Relaxed structures from a DFT study of interstitial H in amorphous In-Ga-Zn oxide (In:Ga:Zn = 2:1:3)

They can include metastable forms and reference structures, such as a clean host or a free molecule. Learned potentials proposed many of the starting structures, and made any amorphous part.

A periodic cell (Ga12HIn24O90Zn36, charge +1), relaxed in HSE06:
163
Lattice="12.5601 0 0 0 12.5601 0 0 0 12.5601" pbc="T T T"
O 3.15 0.616 0.064
O 12.537 1.37 0.157
Zn 10.798 5.308 0.288
O 0.948 11.086 0.311
In 8.686 2.695 0.377
O 5.662 2.269 0.516
Zn 2.92 8.323 0.519
In 9.213 9.841 0.488
O 8.904 4.968 0.568
Ga 6.128 0.512 0.668
In 3.533 2.585 0.979
O 7.859 0.761 1.086
Zn 12.308 7.856 1.086
O 7.147 9.942 1.146
O 10.272 11.654 1.079
O 10.316 1.747 1.339
O 1.409 3.227 1.35
In 3.095 11.302 1.292
O 6.742 6.521 1.425
O 3.683 4.9 1.451
O 11.97 5.992 1.582
In 1.596 5.371 1.733
O 1.662 7.507 1.75
Zn 12.207 11.208 1.804
O 5.268 11.902 1.806
Ga 9.187 0.28 2.235
Zn 7.45 8.176 2.234
In 12.425 2.092 2.298
Ga 7.826 5.19 2.269
O 9.344 8.765 2.258
O 8.044 3.327 2.361
Zn 5.026 5.907 2.365
O 12.258 9.331 2.398
O 3.386 9.515 2.597
Ga 6.476 10.848 2.848
O 4.389 2.313 2.933
O 2.615 12.483 2.865
O 12.298 0.142 2.973
Zn 6.235 3 3.213
Zn 10.98 5.668 3.237
O 9.042 6.111 3.245
Zn 4.353 0.411 3.425
O 11.456 3.706 3.425
Ga 10.749 8.866 3.423
In 1.565 9.011 3.45
O 8.104 11.601 3.369
O 6.277 4.933 3.592
Zn 9.556 3.055 3.722
O 6.481 9.167 3.7
O 9.564 1.086 3.865
Zn 2.982 3.225 3.944
O 1.779 4.859 3.864
O 4.293 6.817 3.979
Zn 4.56 8.794 4.012
O 1.303 2.144 4.149
O 11.247 7.32 4.253
Zn 10.924 12.352 4.32
O 5.596 11.893 4.391
O 10.643 10.391 4.471
In 1.364 0.013 4.554
O 1.057 10.54 4.676
Zn 2.591 6.304 4.793
Zn 8.778 10.275 4.796
O 7.056 2.38 4.873
In 7.38 0.311 5.123
In 0.318 3.708 5.117
In 8.6 6.37 5.217
O 9.328 4.287 5.342
O 1.708 7.92 5.292
In 5.257 5.498 5.418
O 4.09 3.603 5.541
O 8.766 8.482 5.657
Zn 12.407 7.405 5.777
O 12.035 12.414 5.896
O 2.901 0.233 6.021
O 4.65 9.346 5.968
Zn 12.209 10.437 5.984
O 6.728 6.785 6.057
In 6.724 8.939 6.216
O 7.629 10.969 6.234
Zn 4.71 11.813 6.179
Zn 5.672 2.72 6.29
Zn 8.414 2.807 6.268
O 12.498 5.524 6.283
O 8.901 0.926 6.536
O 11.557 2.795 6.496
Zn 3.025 2.168 6.639
O 5.877 0.892 6.704
Zn 10.795 1.048 6.738
O 3.432 6.342 6.78
O 11.672 8.806 6.944
O 1.526 3.399 7.006
In 10.647 4.585 7.074
In 3.04 8.543 7.077
O 6.026 4.42 7.328
O 9.363 6.255 7.255
Zn 9.847 8.21 7.292
In 1.615 5.386 7.718
O 1.761 10.095 7.664
Zn 8.404 11.973 7.717
O 8.789 3.528 8.068
In 2.476 12.083 8.134
O 4.64 11.542 8.182
Zn 4.564 5.332 8.291
In 7.725 5.335 8.319
O 6.923 8.968 8.343
O 3.271 1.515 8.405
In 0.225 2.46 8.419
Zn 0.388 8.944 8.439
O 10.212 11.444 8.439
O 0.543 0.33 8.482
Zn 5.614 0.753 8.59
H 6.276 7.422 8.57
O 1.168 7.152 8.745
O 11.83 4.426 8.85
O 10.797 1.588 8.869
Zn 5.329 9.959 8.905
O 6.062 6.59 9.075
O 3.773 8.736 9.133
O 7.608 0.39 9.17
O 2.999 4.8 9.208
O 9.474 8.517 9.227
Ga 11.518 12.498 9.267
In 8.839 2.073 9.598
Ga 10.193 10.15 9.682
Zn 3.161 2.861 9.779
O 11.95 9.723 9.886
O 8.952 5.501 10.077
Ga 7.743 8.867 10.107
O 5.202 1.782 10.161
Ga 10.734 4.932 10.216
O 1.213 2.263 10.347
O 2.673 11.748 10.303
Zn 4.808 7.596 10.389
Zn 2.894 9.808 10.575
O 6.018 9.142 10.736
In 1.375 6.766 10.752
O 8.78 10.431 10.928
Zn 4.276 0.259 10.979
Zn 10.241 7.702 10.96
O 11.796 12.016 11.047
Zn 7.878 12.24 10.969
O 7.688 3.01 11.136
O 11.545 6.375 11.1
O 9.396 0.938 11.348
Ga 5.768 3.082 11.358
O 5.827 4.984 11.403
In 1.317 0.303 11.493
O 1.392 8.753 11.47
O 3.715 3.356 11.606
O 11.009 3.745 11.64
O 3.47 7.046 11.614
O 8.373 7.843 11.61
Ga 12.554 10 11.627
O 6.042 12.043 11.678
In 7.605 5.891 11.793
In 0.511 3.365 11.919
Zn 3.872 5.226 12.02
O 1.39 5.238 12.088
Ga 10.849 0.56 12.413
O 11.129 8.989 12.379
O 3.807 9.948 12.406
Zn 5.761 10.145 12.371

A periodic cell (Ga12HIn24O90Zn36, charge +1), relaxed in r2SCAN:
163
Lattice="12.5601 0 0 0 12.5601 0 0 0 12.5601" pbc="T T T"
O 3.137 0.578 0.093
O 0.011 1.402 0.199
O 0.924 11.06 0.298
In 8.665 2.692 0.385
Zn 10.813 5.141 0.435
Zn 2.917 8.282 0.38
In 9.197 9.763 0.418
O 5.591 2.295 0.47
O 8.894 4.942 0.533
Ga 6.069 0.534 0.666
O 7.815 0.776 1.042
Zn 12.358 7.866 1.048
O 10.26 11.659 1.048
In 3.49 2.546 1.052
O 7.08 9.926 1.135
In 3.068 11.28 1.306
O 10.298 1.753 1.378
O 6.686 6.482 1.406
O 1.4 3.278 1.457
O 3.697 4.9 1.512
O 11.952 6.038 1.61
O 1.715 7.581 1.732
In 1.609 5.422 1.784
Zn 12.174 11.22 1.765
O 5.203 11.958 1.823
Zn 7.343 8.151 2.074
Ga 9.163 0.249 2.174
Ga 7.822 5.204 2.221
In 12.408 2.086 2.283
O 7.986 3.334 2.366
Zn 5.024 5.912 2.424
O 9.272 8.877 2.365
O 12.291 9.345 2.398
O 3.473 9.605 2.723
Ga 6.368 10.854 2.795
O 2.574 12.503 2.873
O 12.222 0.123 2.988
O 4.394 2.292 2.982
O 9.04 6.141 3.193
Zn 6.195 3.057 3.265
Zn 10.969 5.675 3.267
O 8.034 11.583 3.262
O 11.4 3.712 3.405
Ga 10.828 8.876 3.42
Zn 4.303 0.385 3.514
In 1.624 9.028 3.476
Zn 9.513 3.04 3.715
O 6.312 4.985 3.686
O 6.534 9.17 3.681
O 9.434 1.051 3.866
O 1.784 4.864 3.903
Zn 2.963 3.221 3.962
O 4.316 6.828 4.045
Zn 4.588 8.794 4.104
Zn 8.544 9.832 4.129
O 1.283 2.13 4.152
O 11.218 7.324 4.286
Zn 10.811 12.28 4.286
O 5.625 11.88 4.431
O 10.46 10.354 4.499
In 1.296 12.556 4.554
O 0.971 10.518 4.702
O 7.014 2.393 4.895
Zn 2.602 6.281 4.857
In 7.498 0.327 5.019
In 0.276 3.703 5.088
In 8.596 6.348 5.185
O 9.297 4.283 5.31
O 1.725 7.91 5.324
In 5.243 5.488 5.507
O 4.11 3.551 5.564
O 8.665 8.484 5.627
Zn 12.421 7.435 5.786
O 11.944 12.401 5.855
O 2.915 0.215 5.978
O 4.683 9.249 6.045
Zn 12.074 10.44 5.956
O 12.428 5.533 6.226
H 8.735 10.661 6.193
O 7.83 11.012 6.233
Zn 4.745 11.839 6.215
Zn 5.651 2.638 6.334
Zn 8.348 2.859 6.283
O 6.795 6.639 6.321
In 6.708 8.83 6.383
O 11.511 2.785 6.471
O 8.853 0.996 6.578
Zn 2.989 2.135 6.579
Zn 10.742 1.038 6.716
O 5.979 0.826 6.76
O 3.442 6.202 6.787
O 1.514 3.365 6.946
O 11.644 8.826 6.941
In 10.613 4.577 7.085
O 9.427 6.303 7.203
In 3.018 8.418 7.198
Zn 9.837 8.232 7.274
O 5.924 4.364 7.497
In 1.405 5.341 7.743
O 1.811 10.066 7.736
Zn 8.258 12.158 7.849
O 8.751 3.641 8.041
In 2.464 12.05 8.12
Zn 4.288 4.914 8.223
O 4.632 11.563 8.199
In 7.702 5.503 8.275
O 7.094 9.361 8.336
O 0.496 0.249 8.382
O 3.316 1.51 8.355
In 0.217 2.39 8.365
O 10.08 11.466 8.439
Zn 0.344 9.017 8.452
Zn 5.482 0.831 8.629
O 1.336 7.279 8.564
O 10.78 1.576 8.838
O 12.002 4.434 8.773
Zn 5.391 10.031 8.985
O 3.906 8.69 9.139
O 9.456 8.471 9.225
Ga 11.481 12.444 9.233
O 7.514 0.577 9.291
O 2.78 4.749 9.282
In 8.88 2.199 9.593
O 6.762 6.752 9.693
Ga 10.05 10.149 9.692
Zn 3.092 2.755 9.833
O 11.875 9.845 9.843
Ga 7.642 8.484 9.966
O 9.223 5.504 10.075
O 5.037 1.894 10.223
Ga 11.006 5.013 10.221
O 1.143 2.151 10.28
Zn 4.963 7.499 10.332
O 2.687 11.753 10.294
Zn 2.963 9.805 10.504
In 1.461 6.798 10.634
O 11.824 6.585 10.744
O 6.061 9.158 10.722
Zn 10.274 7.615 10.939
Zn 4.25 0.227 11.016
O 8.871 10.586 11.044
O 11.788 12.1 11.039
Zn 7.915 12.29 11.018
O 7.719 3.189 11.108
Ga 5.864 3.08 11.342
O 1.439 8.801 11.349
O 9.4 1.117 11.395
In 1.291 0.283 11.5
O 5.688 4.897 11.491
O 3.536 7.022 11.518
In 7.632 5.796 11.579
Ga 12.55 9.978 11.58
O 3.143 3.345 11.722
O 11.284 3.86 11.655
O 8.48 7.857 11.694
O 6.016 12.077 11.666
In 0.835 3.417 11.908
Zn 3.779 5.179 12.066
O 1.384 5.425 12.177
Zn 5.763 10.142 12.312
Ga 10.878 0.613 12.4
O 11.183 8.946 12.394
O 3.809 9.939 12.406

A periodic cell (Ga12HIn24O90Zn36, charge +1), relaxed in HSE06:
163
Lattice="12.5601 0 0 0 12.5601 0 0 0 12.5601" pbc="T T T"
O 3.126 0.577 0.108
O 0.013 1.401 0.209
O 0.922 11.061 0.298
In 8.674 2.699 0.384
Zn 10.819 5.15 0.416
Zn 2.915 8.276 0.385
In 9.207 9.788 0.433
O 5.577 2.281 0.465
O 8.892 4.948 0.519
Ga 6.076 0.532 0.662
O 7.817 0.79 1.037
In 3.488 2.552 1.045
Zn 12.358 7.863 1.065
O 7.096 9.943 1.123
O 10.263 11.675 1.057
In 3.076 11.274 1.311
O 10.298 1.768 1.371
O 6.686 6.491 1.433
O 1.399 3.275 1.455
O 3.685 4.903 1.506
O 11.952 6.031 1.611
O 1.712 7.571 1.741
In 1.607 5.418 1.779
Zn 12.181 11.226 1.772
O 5.211 11.959 1.82
Zn 7.336 8.172 2.059
Ga 9.163 0.267 2.167
Ga 7.827 5.213 2.21
In 12.414 2.091 2.288
O 7.992 3.348 2.351
Zn 5.024 5.9 2.422
O 9.274 8.882 2.363
O 12.29 9.345 2.407
O 3.454 9.593 2.725
Ga 6.376 10.87 2.793
O 2.579 12.468 2.885
O 12.231 0.138 2.986
O 4.384 2.302 2.969
O 9.044 6.119 3.205
Zn 6.204 3.053 3.259
Zn 10.979 5.673 3.268
O 8.033 11.595 3.261
O 11.416 3.702 3.416
Ga 10.825 8.878 3.422
Zn 4.305 0.395 3.493
In 1.616 9.033 3.48
Zn 9.521 3.044 3.703
O 6.301 4.969 3.683
O 6.523 9.19 3.662
O 9.442 1.051 3.852
O 1.77 4.868 3.899
Zn 2.96 3.233 3.961
O 4.314 6.81 4.045
Zn 4.587 8.781 4.097
Zn 8.535 9.832 4.126
O 1.287 2.129 4.166
O 11.215 7.329 4.284
Zn 10.819 12.283 4.28
O 5.629 11.91 4.435
O 10.451 10.354 4.493
In 1.297 12.555 4.553
O 0.962 10.524 4.689
O 7.026 2.379 4.885
Zn 2.597 6.283 4.858
In 7.505 0.324 5.017
In 0.281 3.697 5.099
In 8.607 6.34 5.185
O 9.309 4.282 5.314
O 1.721 7.917 5.315
In 5.248 5.489 5.487
O 4.099 3.558 5.572
O 8.652 8.477 5.624
Zn 12.422 7.428 5.782
O 11.946 12.402 5.846
Zn 12.067 10.438 5.943
O 2.893 0.219 5.989
O 4.691 9.173 6.046
O 12.435 5.526 6.236
H 8.72 10.659 6.184
O 7.822 11.015 6.236
Zn 4.742 11.924 6.22
Zn 5.661 2.658 6.311
Zn 8.37 2.846 6.274
O 6.805 6.619 6.288
In 6.704 8.794 6.379
O 8.875 0.983 6.549
O 11.515 2.798 6.481
Zn 2.967 2.136 6.597
Zn 10.766 1.046 6.723
O 5.992 0.859 6.775
O 3.423 6.211 6.785
O 11.645 8.823 6.941
O 1.497 3.367 6.965
In 10.615 4.577 7.085
O 9.422 6.292 7.2
In 3.021 8.42 7.198
Zn 9.836 8.226 7.275
O 5.934 4.375 7.472
O 1.821 10.059 7.749
In 1.397 5.338 7.761
Zn 8.286 12.175 7.838
O 8.749 3.628 8.039
In 2.461 12.05 8.132
Zn 4.28 4.919 8.17
O 4.628 11.566 8.192
In 7.703 5.483 8.259
O 7.08 9.315 8.319
O 0.494 0.265 8.38
O 3.317 1.497 8.363
In 0.213 2.4 8.383
Zn 0.342 9.014 8.454
O 10.093 11.475 8.464
Zn 5.483 0.835 8.637
O 1.316 7.256 8.603
O 10.782 1.585 8.843
O 11.99 4.44 8.774
Zn 5.389 10.016 8.951
O 3.895 8.696 9.138
O 9.449 8.49 9.227
Ga 11.489 12.462 9.245
O 7.536 0.582 9.288
O 2.792 4.723 9.254
In 8.883 2.202 9.598
O 6.758 6.724 9.671
Ga 10.051 10.159 9.709
Zn 3.086 2.758 9.831
Ga 7.631 8.449 9.949
O 11.87 9.83 9.864
O 9.214 5.467 10.057
O 5.036 1.897 10.231
Ga 10.998 5.01 10.223
O 1.135 2.151 10.292
Zn 4.952 7.511 10.332
O 2.675 11.758 10.303
Zn 2.953 9.806 10.517
In 1.434 6.805 10.662
O 6.066 9.151 10.707
O 11.796 6.572 10.792
Zn 10.272 7.643 10.944
Zn 4.24 0.238 11.033
O 11.8 12.109 11.041
Zn 7.927 12.298 11.017
O 7.721 3.165 11.117
O 8.894 10.6 11.071
O 9.414 1.127 11.394
Ga 5.868 3.074 11.35
O 1.43 8.798 11.367
In 1.29 0.284 11.517
O 5.711 4.888 11.506
O 3.524 7.017 11.514
O 11.297 3.859 11.65
In 7.649 5.78 11.55
Ga 12.546 9.978 11.593
O 3.138 3.344 11.727
O 8.463 7.833 11.67
O 6.019 12.084 11.665
In 0.836 3.414 11.913
Zn 3.79 5.177 12.063
O 1.376 5.416 12.175
Zn 5.774 10.146 12.292
Ga 10.883 0.623 12.403
O 11.175 8.956 12.409
O 3.812 9.939 12.42

A periodic cell (Ga12HIn24O90Zn36, charge +1), relaxed in r2SCAN:
163
Lattice="12.5601 0 0 0 12.5601 0 0 0 12.5601" pbc="T T T"
O 3.15 0.61 0.132
O 12.549 1.405 0.186
O 0.941 11.058 0.297
O 5.617 2.274 0.444
In 8.628 2.654 0.398
Zn 2.871 8.325 0.388
In 9.182 9.736 0.396
Zn 10.8 5.058 0.479
O 8.893 4.893 0.583
Ga 6.073 0.503 0.671
In 3.519 2.593 1.035
O 10.256 11.644 1.049
O 7.811 0.742 1.072
Zn 12.31 7.873 1.071
O 7.072 9.899 1.141
In 3.072 11.283 1.283
O 10.289 1.738 1.367
O 1.402 3.275 1.414
O 6.743 6.517 1.389
O 3.68 4.904 1.467
O 11.928 6.024 1.605
In 1.581 5.423 1.748
O 1.661 7.575 1.71
Zn 12.154 11.21 1.758
O 5.227 11.898 1.81
Ga 9.157 0.226 2.208
Zn 7.438 8.156 2.232
O 9.32 8.78 2.246
In 12.417 2.085 2.263
Ga 7.791 5.181 2.271
Zn 5.022 5.949 2.327
O 7.972 3.305 2.387
O 12.257 9.356 2.426
O 3.389 9.566 2.617
Ga 6.447 10.818 2.821
O 2.573 12.443 2.898
O 12.262 0.118 2.978
O 4.391 2.282 2.958
O 9.008 6.129 3.236
Zn 6.183 3.028 3.297
Zn 10.946 5.686 3.282
O 8.08 11.565 3.325
Zn 4.311 0.374 3.45
O 11.395 3.706 3.392
Ga 10.724 8.872 3.405
In 1.564 9.072 3.481
O 6.253 4.971 3.596
Zn 9.505 3.053 3.722
O 6.472 9.153 3.732
O 1.741 4.817 3.842
O 9.434 1.078 3.874
O 4.245 6.844 3.925
Zn 2.967 3.207 3.963
Zn 4.529 8.8 4.019
O 1.295 2.106 4.133
O 11.222 7.344 4.279
Zn 10.854 12.406 4.291
O 5.594 11.894 4.395
O 10.608 10.414 4.45
In 1.32 12.548 4.584
Zn 2.53 6.282 4.717
Zn 8.735 10.283 4.765
O 7.041 2.458 4.943
O 1.074 10.507 4.872
In 7.378 0.365 5.102
In 0.268 3.665 5.073
In 8.558 6.38 5.23
O 9.319 4.31 5.331
O 1.708 7.916 5.302
In 5.194 5.517 5.407
O 4.154 3.543 5.522
O 8.774 8.504 5.656
Zn 12.411 7.425 5.785
Zn 12.022 10.452 5.941
O 11.953 12.424 5.871
O 4.576 9.338 5.981
O 2.907 0.152 6.055
O 6.672 6.811 6.061
O 12.449 5.516 6.212
In 6.696 8.974 6.174
O 7.602 11.024 6.198
Zn 4.745 11.768 6.185
Zn 8.418 2.857 6.294
Zn 5.724 2.797 6.439
O 11.499 2.768 6.467
O 8.832 0.975 6.604
Zn 3.092 2.126 6.576
O 3.326 6.096 6.583
O 5.842 0.922 6.721
Zn 10.719 1.023 6.751
O 1.53 3.288 6.909
O 11.732 8.836 6.992
In 10.647 4.592 7.08
In 3.059 8.288 7.092
O 9.381 6.285 7.257
Zn 9.864 8.242 7.282
O 5.99 4.524 7.525
In 1.48 5.267 7.683
Zn 8.318 11.975 7.744
O 8.829 3.58 8.091
H 5.462 7.707 8.213
O 4.71 11.551 8.225
In 2.555 12.079 8.165
In 0.243 2.332 8.336
Zn 4.395 5.372 8.255
O 6.975 9.112 8.267
O 0.556 0.157 8.373
O 3.355 1.526 8.366
O 2.293 9.85 8.41
O 10.131 11.406 8.408
In 7.815 5.402 8.46
O 1.457 7.245 8.494
O 4.573 7.463 8.532
Zn 0.455 8.97 8.487
Zn 5.565 0.855 8.614
O 10.835 1.492 8.838
O 12.039 4.391 8.755
Zn 5.596 10.183 9.037
O 7.56 0.445 9.211
O 2.86 4.798 9.243
O 9.466 8.466 9.216
Ga 11.544 12.357 9.224
In 8.905 2.079 9.574
Ga 10.091 10.123 9.693
Zn 3.143 2.838 9.762
O 6.877 6.697 9.831
O 11.934 9.879 9.8
Ga 7.671 8.451 9.955
O 5.111 1.928 10.193
O 1.164 2.15 10.249
Ga 11.078 5.004 10.21
O 9.299 5.527 10.17
O 2.729 11.904 10.325
Zn 5.065 7.391 10.483
Zn 2.78 9.976 10.5
O 11.882 6.623 10.595
In 1.483 6.786 10.585
O 6.004 9.165 10.657
Zn 10.285 7.561 10.921
Zn 4.281 0.348 11.047
O 8.859 10.546 11.004
Zn 7.906 12.248 10.995
O 7.754 3.155 11.079
O 11.8 12.067 11.054
Ga 5.905 3.107 11.336
O 1.431 8.801 11.319
O 9.381 1.055 11.394
In 1.295 0.324 11.526
O 3.533 7.068 11.508
O 5.704 4.918 11.553
Ga 12.54 9.993 11.577
O 3.168 3.337 11.678
O 11.336 3.873 11.653
In 7.649 5.855 11.729
O 8.5 7.895 11.699
O 6.021 12.063 11.651
In 0.866 3.416 11.871
Zn 3.745 5.185 12.029
O 1.414 5.427 12.135
O 3.783 9.956 12.316
Zn 5.745 10.13 12.327
Ga 10.863 0.586 12.408
O 11.195 8.937 12.355

A periodic cell (Ga12HIn24O90Zn36, charge +1), relaxed in HSE06:
163
Lattice="12.5601 0 0 0 12.5601 0 0 0 12.5601" pbc="T T T"
O 3.138 0.606 0.146
O 12.55 1.4 0.192
O 0.938 11.057 0.294
O 5.602 2.257 0.445
In 8.634 2.658 0.403
Zn 2.869 8.323 0.396
In 9.187 9.742 0.403
Zn 10.795 5.051 0.472
O 8.886 4.896 0.575
Ga 6.081 0.5 0.674
In 3.516 2.597 1.028
O 7.815 0.754 1.07
Zn 12.305 7.865 1.083
O 7.082 9.915 1.134
O 10.258 11.656 1.059
In 3.076 11.279 1.289
O 10.291 1.753 1.355
O 1.395 3.272 1.409
O 6.75 6.519 1.396
O 3.664 4.901 1.455
O 11.923 6.012 1.601
In 1.577 5.417 1.738
O 1.653 7.56 1.712
Zn 12.16 11.213 1.763
O 5.236 11.899 1.815
Ga 9.158 0.238 2.205
Zn 7.43 8.174 2.221
O 9.321 8.777 2.24
In 12.42 2.089 2.264
Ga 7.791 5.183 2.273
Zn 5.019 5.931 2.311
O 7.981 3.312 2.379
O 12.254 9.354 2.432
O 3.364 9.551 2.609
Ga 6.455 10.831 2.822
O 4.382 2.292 2.946
O 2.581 12.412 2.911
O 12.278 0.132 2.972
Zn 6.192 3.02 3.295
Zn 10.954 5.686 3.283
O 9.011 6.104 3.254
O 8.074 11.584 3.336
Zn 4.312 0.384 3.433
O 11.412 3.696 3.401
Ga 10.719 8.871 3.404
In 1.553 9.075 3.481
O 6.24 4.955 3.576
Zn 9.515 3.052 3.716
O 6.457 9.17 3.716
O 1.73 4.821 3.836
O 9.461 1.077 3.857
O 4.234 6.826 3.904
Zn 2.967 3.22 3.959
Zn 4.52 8.785 4.009
O 1.304 2.106 4.151
O 11.224 7.349 4.275
Zn 10.872 12.399 4.281
O 10.594 10.409 4.446
O 5.596 11.926 4.406
In 1.325 12.547 4.584
Zn 2.521 6.288 4.711
Zn 8.727 10.286 4.782
O 1.063 10.513 4.848
O 7.057 2.444 4.938
In 7.379 0.36 5.111
In 0.274 3.658 5.082
In 8.56 6.367 5.236
O 9.332 4.307 5.343
O 1.703 7.925 5.295
In 5.184 5.525 5.374
O 4.153 3.556 5.526
O 8.761 8.492 5.657
Zn 12.412 7.418 5.783
Zn 12.021 10.446 5.925
O 11.959 12.419 5.864
O 6.666 6.803 5.981
O 4.576 9.271 5.971
O 2.889 0.16 6.07
In 6.683 8.95 6.149
O 12.461 5.508 6.222
O 7.591 11.016 6.211
Zn 4.746 11.86 6.197
Zn 8.443 2.843 6.295
Zn 5.736 2.823 6.419
O 11.507 2.78 6.475
O 8.857 0.957 6.572
Zn 3.073 2.135 6.594
O 3.32 6.107 6.576
O 5.865 0.955 6.741
Zn 10.747 1.028 6.755
O 1.517 3.292 6.929
O 11.729 8.831 6.992
In 10.654 4.594 7.079
In 3.06 8.284 7.091
O 9.369 6.269 7.263
Zn 9.857 8.234 7.282
O 6.022 4.541 7.517
In 1.495 5.269 7.688
Zn 8.344 11.993 7.736
O 8.835 3.563 8.103
Zn 4.416 5.386 8.227
H 5.46 7.747 8.224
O 6.926 9.027 8.238
O 4.705 11.558 8.224
In 2.55 12.087 8.178
O 0.556 0.174 8.373
O 3.364 1.516 8.373
In 0.236 2.347 8.355
O 2.289 9.845 8.4
O 10.142 11.415 8.432
In 7.829 5.376 8.479
O 1.452 7.228 8.521
O 4.575 7.467 8.526
Zn 0.451 8.965 8.49
Zn 5.567 0.86 8.627
O 10.839 1.498 8.841
O 12.024 4.398 8.755
Zn 5.611 10.174 8.985
O 7.578 0.45 9.212
O 2.891 4.778 9.209
O 9.439 8.493 9.213
Ga 11.552 12.372 9.233
In 8.914 2.076 9.584
Ga 10.088 10.134 9.711
Zn 3.145 2.842 9.759
O 6.871 6.667 9.838
O 11.922 9.859 9.818
Ga 7.651 8.415 9.939
O 5.109 1.932 10.206
Ga 11.076 5.007 10.212
O 9.294 5.516 10.176
O 1.156 2.152 10.258
O 2.716 11.909 10.332
Zn 5.048 7.407 10.472
Zn 2.762 9.987 10.518
O 11.866 6.623 10.616
In 1.46 6.802 10.605
O 6.007 9.17 10.635
Zn 10.272 7.574 10.912
O 8.886 10.565 11.034
Zn 7.917 12.257 10.999
Zn 4.271 0.357 11.066
O 7.758 3.124 11.093
O 11.812 12.069 11.055
O 1.423 8.804 11.329
O 9.397 1.059 11.392
Ga 5.913 3.098 11.35
In 1.293 0.326 11.54
O 3.523 7.066 11.506
O 11.351 3.879 11.647
O 5.721 4.903 11.577
Ga 12.529 9.992 11.586
O 3.157 3.331 11.683
In 7.645 5.862 11.739
O 8.485 7.893 11.686
O 6.024 12.072 11.655
In 0.869 3.415 11.873
Zn 3.747 5.18 12.018
O 1.41 5.421 12.123
O 3.785 9.96 12.329
Zn 5.754 10.138 12.309
Ga 10.867 0.589 12.412
O 11.188 8.94 12.366

A periodic cell (Ga12HIn24O90Zn36, charge -1), relaxed in r2SCAN:
163
Lattice="12.5601 0 0 0 12.5601 0 0 0 12.5601" pbc="T T T"
O 12.521 1.413 0.246
O 5.607 2.293 0.333
Zn 2.912 8.3 0.349
In 8.536 2.644 0.375
In 9.232 9.746 0.434
O 0.906 11.04 0.353
Ga 6.03 0.516 0.538
O 8.806 4.888 0.517
Zn 10.712 5.084 0.475
In 3.519 2.543 0.952
O 7.74 0.754 1.087
Zn 12.333 7.839 1.073
O 7.138 9.972 1.078
O 10.245 11.658 1.074
In 3.047 11.28 1.223
O 10.217 1.765 1.374
O 1.448 3.272 1.419
O 6.672 6.532 1.432
O 3.722 4.966 1.485
O 11.919 6 1.579
O 1.686 7.573 1.701
O 5.199 11.914 1.701
In 1.628 5.43 1.753
Zn 12.128 11.18 1.811
Zn 7.372 8.194 2.148
Ga 9.117 0.245 2.202
Ga 7.749 5.199 2.227
In 12.43 2.089 2.278
O 9.29 8.743 2.259
O 7.93 3.321 2.383
Zn 5.01 5.991 2.442
O 12.228 9.298 2.441
O 3.378 9.584 2.575
Ga 6.453 10.884 2.728
O 2.554 12.523 2.8
O 4.391 2.344 2.885
O 12.2 0.13 2.986
Zn 10.96 5.664 3.239
O 9.028 6.048 3.193
Zn 4.318 0.432 3.295
Zn 6.179 3.054 3.338
O 8.094 11.554 3.285
O 11.418 3.701 3.363
Ga 10.696 8.863 3.419
In 1.585 9.027 3.457
O 6.445 9.219 3.588
Zn 9.514 3.046 3.671
O 6.252 4.986 3.667
O 9.397 1.084 3.881
Zn 2.974 3.255 3.906
O 1.791 4.893 3.862
Zn 4.578 8.872 3.955
O 1.295 2.148 4.1
O 4.33 6.91 4.076
O 11.081 7.301 4.313
O 5.612 11.999 4.263
Zn 10.779 12.347 4.304
In 1.281 0.014 4.513
O 10.518 10.379 4.469
Zn 8.59 10.132 4.686
O 1.002 10.538 4.691
Zn 2.63 6.283 4.856
O 6.957 2.389 4.989
In 7.418 0.309 5.106
In 0.277 3.719 5.053
In 8.76 6.358 5.209
O 9.368 4.229 5.301
O 1.663 7.88 5.281
O 4.128 3.575 5.498
In 5.299 5.539 5.529
Zn 12.367 7.435 5.743
O 8.757 8.449 5.753
O 4.052 9.833 5.772
O 11.936 12.42 5.836
Zn 12.079 10.466 5.93
Zn 4.538 11.898 5.925
O 2.808 0.262 6.017
O 7.623 11.015 6.133
O 12.365 5.538 6.182
H 4.913 9.543 6.176
Zn 8.391 2.816 6.254
Zn 5.627 2.681 6.435
O 6.977 6.44 6.368
Zn 3.01 2.202 6.523
O 11.595 2.715 6.47
O 8.82 0.948 6.643
O 5.674 0.785 6.726
In 6.87 8.874 6.674
Zn 10.722 1.009 6.785
O 1.551 3.502 6.817
O 3.496 6.277 6.761
O 11.699 8.85 6.928
In 10.637 4.467 7.105
O 9.566 6.25 7.242
In 2.926 8.436 7.188
Zn 9.94 8.178 7.343
O 5.825 4.331 7.596
In 1.295 5.38 7.725
O 1.806 10.104 7.776
Zn 8.298 11.785 7.783
O 8.731 3.612 8.019
Zn 4.195 4.987 8.235
In 7.732 5.496 8.239
In 2.417 12.079 8.165
O 2.772 1.653 8.339
In 0.422 2.326 8.306
O 0.418 0.203 8.356
O 1.372 7.337 8.501
Zn 0.338 9.057 8.465
O 10.156 11.455 8.465
Zn 5.777 0.763 8.636
O 7.403 9.793 8.587
O 12.068 4.373 8.761
O 4.579 11.761 8.842
O 10.813 1.634 8.857
O 3.998 8.753 9.05
Zn 5.513 10.117 9.065
O 7.636 0.456 9.194
O 2.663 4.857 9.296
O 9.57 8.429 9.265
Ga 11.459 12.508 9.303
In 8.89 2.138 9.548
O 6.864 6.853 9.627
Ga 10.122 10.133 9.697
Zn 3.067 2.785 9.855
O 11.938 9.858 9.891
O 4.984 1.931 10.032
O 9.254 5.441 10.065
Ga 7.76 8.593 10.079
Ga 11.046 4.998 10.187
Zn 5.024 7.515 10.259
O 2.413 11.669 10.318
O 1.087 2.154 10.361
Zn 2.962 9.786 10.42
O 11.905 6.582 10.573
In 1.542 6.751 10.575
Zn 4.218 0.054 10.75
O 6.093 9.105 10.774
O 7.692 3.108 11.032
Zn 10.384 7.604 10.96
O 8.9 10.502 11.042
Zn 7.939 12.204 10.955
O 11.745 12.121 11.09
Ga 5.829 3.078 11.192
O 1.486 8.752 11.341
O 9.35 1.06 11.399
O 5.734 4.914 11.378
In 1.24 0.308 11.548
In 7.669 5.814 11.515
O 3.586 7.041 11.458
Ga 0.068 9.944 11.606
O 6.033 12.066 11.556
O 3.212 3.432 11.673
O 11.281 3.893 11.662
O 8.571 7.819 11.713
In 0.808 3.464 11.912
Zn 3.881 5.237 12.075
O 1.377 5.449 12.175
O 3.812 9.951 12.32
Zn 5.758 10.148 12.321
Ga 10.826 0.613 12.439
O 11.236 8.921 12.386
O 3.185 0.577 12.535
